Relaxed structures: R-3m As(0001) on F-43m InP(110)

10 cells of As(0001) on 5 of InP(110), with [4-510] along [1-11]; the film is strained by +4.6% and −4.6% in the plane and +0.5% along its normal. The learned potential PET-MAD placed the film on the substrate, for up to three pairs of terminations. DFT then relaxed up to 6 Å on each side of the interface, with the rest of the substrate held and the rest of the film rigid, and the same atoms of each slab alone.

The interface (As80In55P55), relaxed in r2SCAN+rVV10:
190
Lattice="-8.3241 5.886 0 -4.162 -11.772 0 0 0 50.4" pbc="T T F"
P -6.245 -7.537 7.227
P -10.407 -1.651 7.227
P -6.245 -1.651 7.227
P -2.083 -1.651 7.227
P -6.245 4.235 7.227
In -8.327 -6.304 7.888
In -4.165 -6.304 7.888
In -8.327 -0.418 7.888
In -4.165 -0.418 7.888
In -8.327 5.468 7.888
In -6.24 -8.842 9.448
In -10.403 -2.956 9.448
In -6.24 -2.956 9.448
In -2.079 -2.956 9.448
In -6.24 2.93 9.448
P -4.16 -10.306 9.548
P -8.322 -4.42 9.548
P -4.16 -4.42 9.548
P -8.322 1.466 9.548
P -4.16 1.466 9.548
P -6.242 -7.389 11.582
In -8.322 -5.907 11.642
In -4.16 -5.907 11.642
P -10.404 -1.503 11.582
P -6.242 -1.503 11.582
P -2.08 -1.503 11.582
In -8.322 -0.021 11.642
In -4.16 -0.021 11.642
P -6.242 4.383 11.582
In -8.322 5.865 11.642
P -4.162 -10.3 13.688
In -6.243 -8.829 13.688
P -8.324 -4.414 13.688
P -4.162 -4.415 13.688
In -10.405 -2.943 13.688
In -6.243 -2.943 13.688
In -2.081 -2.943 13.688
P -8.324 1.471 13.688
P -4.162 1.471 13.688
In -6.243 2.943 13.688
P -6.243 -7.357 15.769
In -8.324 -5.886 15.769
In -4.162 -5.886 15.769
P -10.405 -1.472 15.769
P -6.243 -1.472 15.769
P -2.081 -1.472 15.769
In -8.324 0 15.769
In -4.162 0 15.769
In 0 0 15.769
P -6.243 4.414 15.769
P -4.162 -10.3 17.85
In -6.243 -8.829 17.85
P -8.324 -4.414 17.85
P -4.162 -4.415 17.85
In -10.405 -2.943 17.85
In -6.243 -2.943 17.85
In -2.081 -2.943 17.85
P -8.324 1.471 17.85
P -4.162 1.471 17.85
In -6.243 2.943 17.85
P -6.243 -7.357 19.931
In -8.324 -5.886 19.931
In -4.162 -5.886 19.931
P -10.405 -1.472 19.931
P -6.243 -1.472 19.931
P -2.081 -1.472 19.931
In -8.324 0 19.931
In -4.162 0 19.931
In 0 0 19.931
P -6.243 4.414 19.931
P -4.162 -10.3 22.012
In -6.243 -8.829 22.012
P -8.324 -4.414 22.012
P -4.162 -4.415 22.012
In -10.405 -2.943 22.012
In -6.243 -2.943 22.012
In -2.081 -2.943 22.012
P -8.324 1.471 22.012
P -4.162 1.471 22.012
In -6.243 2.943 22.012
P -6.245 -7.388 24.108
In -8.334 -5.936 24.055
In -4.166 -5.908 24.075
P -10.4 -1.467 24.077
P -6.225 -1.463 24.081
P -2.091 -1.464 24.078
In -8.311 0.006 24.09
In -4.16 0.029 24.113
In -0.011 -0.004 24.093
P -6.263 4.383 24.137
P -8.323 -4.376 26.043
P -4.178 -10.291 26.188
In -6.243 -8.803 26.242
P -4.135 -4.445 26.154
In -6.206 -2.956 26.154
In -10.41 -2.935 26.158
In -2.112 -2.914 26.173
P -8.346 1.485 26.192
P -4.156 1.481 26.255
In -6.248 2.914 26.254
In -8.311 -0.379 27.902
In -3.947 -6.04 28.122
In -4.233 -0.305 28.064
In -0.175 -0.189 28.088
P -6.229 -7.181 28.225
In -8.374 -5.699 28.169
P -10.405 -7.29 28.358
P -10.352 -1.756 28.382
P -6.258 -1.743 28.352
P -2.146 -1.699 28.378
As -6.485 -8.535 30.185
As -7.501 -4.89 30.545
As -11.235 -3.894 30.598
As -10.276 -7.337 30.778
As -8.986 1.995 30.776
As -3.542 -6.037 30.926
As -8.159 -1.44 30.887
As -5.097 0.779 30.917
As -4.334 -2.732 30.951
As -1.562 -0.149 31.082
As -7.904 -7.063 31.635
As -4.456 -8.188 31.701
As -9.073 -3.543 31.875
As -6.763 2.361 31.945
As -2.118 -2.304 32.151
As -5.917 -1.206 32.183
As -9.606 0.066 32.218
As -11.945 -5.682 32.258
As -4.949 -4.661 32.322
As -3.139 1.332 32.354
As -5.099 -10.318 34.446
As -3.192 -4.411 34.37
As -3.888 -0.821 34.417
As -5.988 -6.775 34.474
As -9.714 -5.586 34.479
As -6.802 -3.216 34.487
As -10.564 -2.056 34.463
As -7.673 0.338 34.48
As -4.688 2.645 34.487
As -8.468 3.821 34.485
As -6.686 -8.769 35.733
As -3.773 -6.415 35.733
As -7.518 -5.238 35.733
As -11.264 -4.06 35.733
As -4.605 -2.883 35.733
As -8.351 -1.706 35.733
As -1.692 -0.529 35.733
As -5.437 0.648 35.733
As -9.183 1.826 35.733
As -6.27 4.18 35.733
As -4.462 -8.351 38.047
As -8.207 -7.174 38.047
As -11.953 -5.997 38.047
As -5.294 -4.82 38.047
As -9.04 -3.642 38.047
As -2.38 -2.465 38.047
As -6.126 -1.288 38.047
As -9.872 -0.111 38.047
As -3.213 1.066 38.047
As -6.959 2.244 38.047
As -5.176 -10.355 39.325
As -6.009 -6.823 39.325
As -9.755 -5.646 39.325
As -3.095 -4.469 39.325
As -6.841 -3.291 39.325
As -10.587 -2.114 39.325
As -3.928 -0.937 39.325
As -7.673 0.24 39.325
As -4.76 2.595 39.325
As -8.506 3.772 39.325
As -6.841 -8.919 41.849
As -3.928 -6.565 41.849
As -7.674 -5.387 41.849
As -11.42 -4.21 41.849
As -4.76 -3.033 41.849
As -8.506 -1.856 41.849
As -1.847 -0.679 41.849
As -5.593 0.499 41.849
As -9.339 1.676 41.849
As -6.425 4.03 41.849
As -4.64 -8.562 43.145
As -8.386 -7.385 43.145
As -5.472 -5.03 43.145
As -9.218 -3.853 43.145
As -2.559 -2.676 43.145
As -6.305 -1.499 43.145
As -10.051 -0.321 43.145
As -3.391 0.856 43.145
As -7.137 2.033 43.145
As -7.97 5.564 43.145

The strained slab of R-3m As(0001) alone (As80), relaxed in r2SCAN+rVV10:
80
Lattice="-8.3241 5.886 0 -4.162 -11.772 0 0 0 25.6" pbc="T T F"
As -6.49 -8.574 6.638
As -10.236 -7.397 6.638
As -3.577 -6.22 6.638
As -7.322 -5.043 6.638
As -11.068 -3.866 6.638
As -4.409 -2.688 6.638
As -8.155 -1.511 6.638
As -1.496 -0.334 6.638
As -5.241 0.843 6.638
As -8.987 2.02 6.638
As -4.29 -8.221 7.931
As -8.035 -7.044 7.931
As -11.781 -5.867 7.931
As -5.122 -4.69 7.931
As -8.868 -3.513 7.931
As -2.208 -2.335 7.931
As -5.954 -1.158 7.931
As -9.7 0.019 7.931
As -3.041 1.196 7.931
As -6.787 2.373 7.931
As -5.131 -10.303 10.366
As -5.964 -6.771 10.366
As -9.71 -5.594 10.366
As -3.05 -4.416 10.366
As -6.796 -3.239 10.366
As -10.542 -2.062 10.366
As -3.883 -0.885 10.366
As -7.628 0.292 10.366
As -4.715 2.647 10.366
As -8.461 3.824 10.366
As -6.68 -8.789 11.635
As -3.766 -6.434 11.635
As -7.512 -5.257 11.635
As -11.258 -4.08 11.635
As -4.599 -2.903 11.635
As -8.344 -1.726 11.635
As -1.685 -0.548 11.635
As -5.431 0.629 11.635
As -9.177 1.806 11.635
As -6.263 4.16 11.635
As -4.455 -8.371 13.948
As -8.201 -7.194 13.948
As -11.947 -6.016 13.948
As -5.287 -4.839 13.948
As -9.033 -3.662 13.948
As -2.374 -2.485 13.948
As -6.12 -1.308 13.948
As -9.866 -0.13 13.948
As -3.207 1.047 13.948
As -6.952 2.224 13.948
As -5.17 -10.374 15.226
As -6.002 -6.842 15.226
As -9.748 -5.665 15.226
As -3.089 -4.488 15.226
As -6.835 -3.311 15.226
As -10.581 -2.134 15.226
As -3.921 -0.957 15.226
As -7.667 0.221 15.226
As -4.754 2.575 15.226
As -8.499 3.752 15.226
As -6.835 -8.938 17.75
As -3.921 -6.584 17.75
As -7.667 -5.407 17.75
As -11.413 -4.23 17.75
As -4.754 -3.053 17.75
As -8.5 -1.875 17.75
As -1.84 -0.698 17.75
As -5.586 0.479 17.75
As -9.332 1.656 17.75
As -6.419 4.011 17.75
As -4.633 -8.582 19.047
As -8.379 -7.404 19.047
As -5.466 -5.05 19.047
As -9.212 -3.873 19.047
As -2.553 -2.695 19.047
As -6.298 -1.518 19.047
As -10.044 -0.341 19.047
As -3.385 0.836 19.047
As -7.131 2.013 19.047
As -7.963 5.545 19.047
